Relaxed structures from a DFT study of these cases:
- an inhibitor layer of hexafluoroacetylacetone (enol) (bound by Hhfac → C5HO2F6* + ½ H2) on bare Mo(110)
- a full inhibitor layer of hexafluoroacetylacetone (enol) (bound by Hhfac → C5HO2F6* + ½ H2) on bare Mo(110)

They can include metastable forms and reference structures, such as a clean host or a free molecule. Learned potentials proposed many of the starting structures, and made any amorphous part.

A slab (C15F18H3Mo88O6), relaxed in r2SCAN+rVV10 with the first 44 atoms held:
130
Lattice="12.9631 0 0 -6.1003 11.8623 0 0 0 25" pbc="T T F"
Mo 6.482 0 6
Mo 9.15 0.539 6
Mo 11.819 1.078 6
Mo 1.525 1.618 6
Mo 4.194 2.157 6
Mo 6.863 2.696 6
Mo 9.532 3.235 6
Mo -0.762 3.774 6
Mo 1.906 4.314 6
Mo 4.575 4.853 6
Mo 7.244 5.392 6
Mo -3.05 5.931 6
Mo -0.381 6.47 6
Mo 2.288 7.01 6
Mo 4.957 7.549 6
Mo 7.625 8.088 6
Mo -2.669 8.627 6
Mo 0 9.166 6
Mo 2.669 9.706 6
Mo 5.338 10.245 6
Mo -4.957 10.784 6
Mo -2.288 11.323 6
Mo 0 0 8.223
Mo 2.669 0.539 8.223
Mo 5.338 1.078 8.223
Mo 8.007 1.618 8.223
Mo 10.676 2.157 8.223
Mo 0.381 2.696 8.223
Mo 3.05 3.235 8.223
Mo 5.719 3.774 8.223
Mo 8.388 4.314 8.223
Mo -1.906 4.853 8.223
Mo 0.763 5.392 8.223
Mo 3.431 5.931 8.223
Mo 6.1 6.47 8.223
Mo 8.769 7.01 8.223
Mo -1.525 7.549 8.223
Mo 1.144 8.088 8.223
Mo 3.813 8.627 8.223
Mo 6.482 9.166 8.223
Mo -3.813 9.706 8.223
Mo -1.144 10.245 8.223
Mo 1.525 10.784 8.223
Mo 4.194 11.323 8.223
Mo 9.154 0.541 10.402
Mo 1.508 1.599 10.422
Mo 9.571 3.203 10.427
Mo 1.921 4.3 10.435
Mo 4.58 4.886 10.444
Mo 9.891 5.938 10.434
Mo 2.291 7.032 10.443
Mo -2.693 8.622 10.427
Mo 2.639 9.747 10.412
Mo -2.282 11.318 10.429
Mo 6.489 0.021 10.474
Mo 11.814 1.053 10.486
Mo 4.2 2.15 10.45
Mo 6.866 2.709 10.515
Mo -0.743 3.777 10.498
Mo 7.241 5.363 10.484
Mo -0.385 6.459 10.515
Mo 4.972 7.572 10.484
Mo 7.62 8.06 10.455
Mo -0.021 9.167 10.457
Mo 5.335 10.231 10.522
Mo -4.973 10.775 10.462
Mo 3.02 3.213 12.504
Mo -3.744 9.688 12.536
Mo 0.089 0.004 12.641
Mo 2.649 0.546 12.551
Mo 5.237 1.054 12.618
Mo 10.662 2.111 12.596
Mo 3.428 5.9 12.582
Mo 8.795 7.032 12.603
Mo 3.675 8.633 12.624
Mo -1.124 10.268 12.584
Mo 1.48 10.798 12.567
Mo 8.049 1.663 12.689
Mo 0.304 2.677 12.653
Mo 5.562 3.786 12.687
Mo 8.519 4.316 12.679
Mo -2.018 4.809 12.745
Mo 0.933 5.404 12.665
Mo 6.121 6.463 12.674
Mo -1.54 7.509 12.68
Mo 1.212 8.098 12.661
Mo 6.615 9.098 12.707
Mo 4.144 11.303 12.711
O 5.682 2.282 14.217
O 0.217 4.218 14.167
O 6.453 10.579 14.198
O 6.2 4.96 14.268
O 0.873 6.862 14.272
O 5.885 7.935 14.297
C 6.998 2.02 14.622
C 7.505 4.605 14.619
C -1.383 6.032 14.634
C -0.453 7.178 14.589
C 4.572 8.295 14.595
C 5.147 10.848 14.645
C 7.868 3.191 14.727
C -1.017 4.6 14.712
C 4.227 9.709 14.691
F 3.679 6.11 14.978
F 8.381 6.789 15.085
H 8.758 3.028 15.321
H -2.241 6.236 15.262
H 3.338 9.901 15.286
F 1.473 11.648 15.352
C 3.942 7.357 15.586
F 0.229 9.195 15.636
C 7.032 0.988 15.749
C 8.012 5.562 15.662
F 12.249 0.755 15.823
C -0.511 8.077 15.802
C 5.243 11.634 15.926
F 10.748 2.985 16.04
C -1.213 3.895 16.058
F 2.78 7.791 16.053
F -1.774 8.462 16.058
F 5.803 0.701 16.184
F 10.165 0.307 16.273
F 9.095 5.127 16.297
F -0.101 3.241 16.406
F 7.096 5.872 16.568
F 4.729 7.069 16.613
F 7.765 1.387 16.791
F -0.043 7.465 16.902
F 5.639 10.848 16.95
F -1.486 4.755 17.049
